Relaxed crystal structures

Nb2O2F3 (C2/c), relaxed in PBE:
{"group": "C2/c", "cell": {"a": 13.082, "b": 5.226, "c": 5.764, "beta": 109.38}, "sites": [["Nb", "8f", 0.1606, 0.245, 0.3145], ["O", "8f", 0.201, 0.0412, 0.6389], ["F", "4e", 0, 0.1154, 0.25], ["F", "8f", 0.1049, 0.4502, 0.9749]]}

CrNbO4 (I41md), relaxed in PBE:
{"group": "I4_1md", "cell": {"a": 6.645, "c": 6}, "sites": [["Cr", "4a", 0, 0, 0], ["Nb", "4a", 0, 0, 0.489], ["O", "8b", 0, 0.2006, 0.2575], ["O", "8b", 0, 0.1952, 0.7552]]}

VOF2 (Fdd2), relaxed in PBE:
{"group": "Fdd2", "cell": {"a": 10.271, "b": 10.364, "c": 10.346}, "sites": [["V", "16b", 0.1359, 0.1057, 0.107], ["O", "16b", 0.1842, 0.0013, 0.002], ["F", "16b", -0.0002, 0.1866, 0.0022], ["F", "8a", 0, 0, 0.1869], ["F", "8a", 0, 0, 0.8134]]}

VOF2 (P3121), relaxed in PBE:
{"group": "P3_121", "cell": {"a": 5.358, "c": 6.521}, "sites": [["V", "3a", 0.2959, 0, "1/3"], ["O", "3b", 0.8434, 0, "5/6"], ["F", "6c", 0.1728, 0.6674, 0.5009]]}

Cr2O4F (C2/c), relaxed in PBE:
{"group": "C2/c", "cell": {"a": 7.452, "b": 7.79, "c": 7.461, "beta": 118.75}, "sites": [["Cr", "4b", 0, 0.5, 0], ["Cr", "4e", 0, 0.1351, 0.25], ["O", "8f", 0.2063, 0.0097, 0.3593], ["O", "8f", 0.0111, 0.2636, 0.0788], ["F", "4e", 0, 0.572, 0.25]]}

CrOF2 (P3112), relaxed in PBE:
{"group": "P3_112", "cell": {"a": 4.83, "c": 6.692}, "sites": [["Cr", "3a", 0.1853, -0.1853, "1/3"], ["O", "3b", -0.102, 0.102, "5/6"], ["F", "3b", 0.2601, -0.2601, "5/6"], ["F", "3b", 0.5479, -0.5479, "5/6"]]}

MnOF (P41212), relaxed in PBE:
{"group": "P4_12_12", "cell": {"a": 4.574, "c": 6.212}, "sites": [["Mn", "4a", 0.0321, 0.0321, 0], ["O", "4a", 0.3247, 0.3247, 0], ["F", "4a", 0.7312, 0.7312, 0]]}

NiNbF6 (R-3), relaxed in PBE:
{"group": "R-3", "cell": {"a": 5.395, "c": 14.058}, "sites": [["Ni", "3a", 0, 0, 0], ["Nb", "3b", 0, 0, 0.5], ["F", "18f", 0.2753, 0.3473, 0.0854]]}

CoNbF6 (Fm-3m), relaxed in PBE:
{"group": "Fm-3m", "cell": {"a": 8.08}, "sites": [["Co", "4a", 0, 0, 0], ["Nb", "4b", 0.5, 0.5, 0.5], ["F", "24e", 0.2582, 0, 0]]}
